Relaxed structures from a DFT study of Mo(PF) adsorbed on Mo(110)

They can include metastable forms and reference structures, such as a clean host or a free molecule. Learned potentials proposed many of the starting structures, and made any amorphous part.

A slab (FMo65P), relaxed in rev-vdW-DF2 with the first 32 atoms held:
67
Lattice="10.9074 0 0 -3.6358 10.2836 0 0 0 22.5" pbc="T T F"
Mo 0 0 6
Mo 2.727 0 6
Mo 5.454 0 6
Mo 8.181 0 6
Mo -0.909 2.571 6
Mo 1.818 2.571 6
Mo 4.545 2.571 6
Mo 7.272 2.571 6
Mo -1.818 5.142 6
Mo 0.909 5.142 6
Mo 3.636 5.142 6
Mo 6.363 5.142 6
Mo -2.727 7.713 6
Mo 0 7.713 6
Mo 2.727 7.713 6
Mo 5.454 7.713 6
Mo 0.909 1.285 8.226
Mo 3.636 1.285 8.226
Mo 6.363 1.285 8.226
Mo 9.089 1.285 8.226
Mo 0 3.856 8.226
Mo 2.727 3.856 8.226
Mo 5.454 3.856 8.226
Mo 8.181 3.856 8.226
Mo -0.909 6.427 8.226
Mo 1.818 6.427 8.226
Mo 4.545 6.427 8.226
Mo 7.272 6.427 8.226
Mo -1.818 8.998 8.226
Mo 0.909 8.998 8.226
Mo 3.636 8.998 8.226
Mo 6.363 8.998 8.226
Mo -0.883 2.591 10.445
Mo 7.296 2.604 10.432
Mo -0.032 7.686 10.423
Mo 2.696 7.687 10.445
Mo 0.001 0.009 10.467
Mo 8.172 0.001 10.458
Mo 1.842 2.557 10.473
Mo 4.551 2.562 10.47
Mo 0.915 5.133 10.472
Mo 3.64 5.13 10.457
Mo 6.359 5.149 10.457
Mo 9.083 5.151 10.466
Mo 5.432 7.713 10.473
Mo 8.165 7.723 10.466
Mo -0.905 10.276 10.479
Mo 1.822 10.273 10.459
Mo 0.937 1.259 12.628
Mo 9.093 1.301 12.636
Mo 6.379 1.383 12.64
Mo -0.006 3.838 12.576
Mo 2.752 3.836 12.605
Mo 5.444 3.873 12.613
Mo 8.175 3.885 12.604
Mo -0.914 6.437 12.584
Mo 1.824 6.42 12.576
Mo 4.564 6.402 12.618
Mo 7.26 6.451 12.614
Mo -1.848 9.008 12.623
Mo 0.892 8.973 12.638
Mo 3.665 1.286 12.686
Mo 3.642 8.955 12.7
Mo 6.372 8.98 12.681
P 2.001 10.153 14.396
Mo 8.154 0.064 14.481
F 1.498 10.28 15.958

A slab (FMo65P), relaxed in rev-vdW-DF2 with the first 32 atoms held:
67
Lattice="10.9074 0 0 -3.6358 10.2836 0 0 0 22.5" pbc="T T F"
Mo 0 0 6
Mo 2.727 0 6
Mo 5.454 0 6
Mo 8.181 0 6
Mo -0.909 2.571 6
Mo 1.818 2.571 6
Mo 4.545 2.571 6
Mo 7.272 2.571 6
Mo -1.818 5.142 6
Mo 0.909 5.142 6
Mo 3.636 5.142 6
Mo 6.363 5.142 6
Mo -2.727 7.713 6
Mo 0 7.713 6
Mo 2.727 7.713 6
Mo 5.454 7.713 6
Mo 0.909 1.285 8.226
Mo 3.636 1.285 8.226
Mo 6.363 1.285 8.226
Mo 9.089 1.285 8.226
Mo 0 3.856 8.226
Mo 2.727 3.856 8.226
Mo 5.454 3.856 8.226
Mo 8.181 3.856 8.226
Mo -0.909 6.427 8.226
Mo 1.818 6.427 8.226
Mo 4.545 6.427 8.226
Mo 7.272 6.427 8.226
Mo -1.818 8.998 8.226
Mo 0.909 8.998 8.226
Mo 3.636 8.998 8.226
Mo 6.363 8.998 8.226
Mo 0.03 0.013 10.416
Mo 0.879 5.121 10.448
Mo 3.619 5.118 10.435
Mo 5.461 0.006 10.465
Mo 8.213 0.03 10.456
Mo 1.823 2.562 10.461
Mo 4.545 2.562 10.454
Mo 7.266 2.579 10.478
Mo 9.988 2.579 10.484
Mo 6.358 5.154 10.469
Mo 9.062 5.158 10.47
Mo -0.003 7.704 10.468
Mo 2.73 7.708 10.457
Mo 5.452 7.727 10.466
Mo 8.176 7.719 10.477
Mo -0.897 10.275 10.467
Mo 9.177 1.243 12.603
Mo 0.895 1.283 12.587
Mo 3.675 1.263 12.62
Mo 6.301 1.328 12.641
Mo 2.733 3.837 12.605
Mo 0.029 3.887 12.569
Mo 5.391 3.898 12.612
Mo 8.112 3.916 12.64
Mo 1.803 6.416 12.631
Mo -0.938 6.456 12.63
Mo -1.8 9.003 12.611
Mo 6.382 9.037 12.648
Mo 4.529 6.342 12.653
Mo 7.269 6.377 12.68
Mo 0.905 9.008 12.694
Mo 3.598 9.018 12.654
F 7.933 2.129 14.097
P 5.174 7.947 14.433
Mo 2.703 7.688 14.484
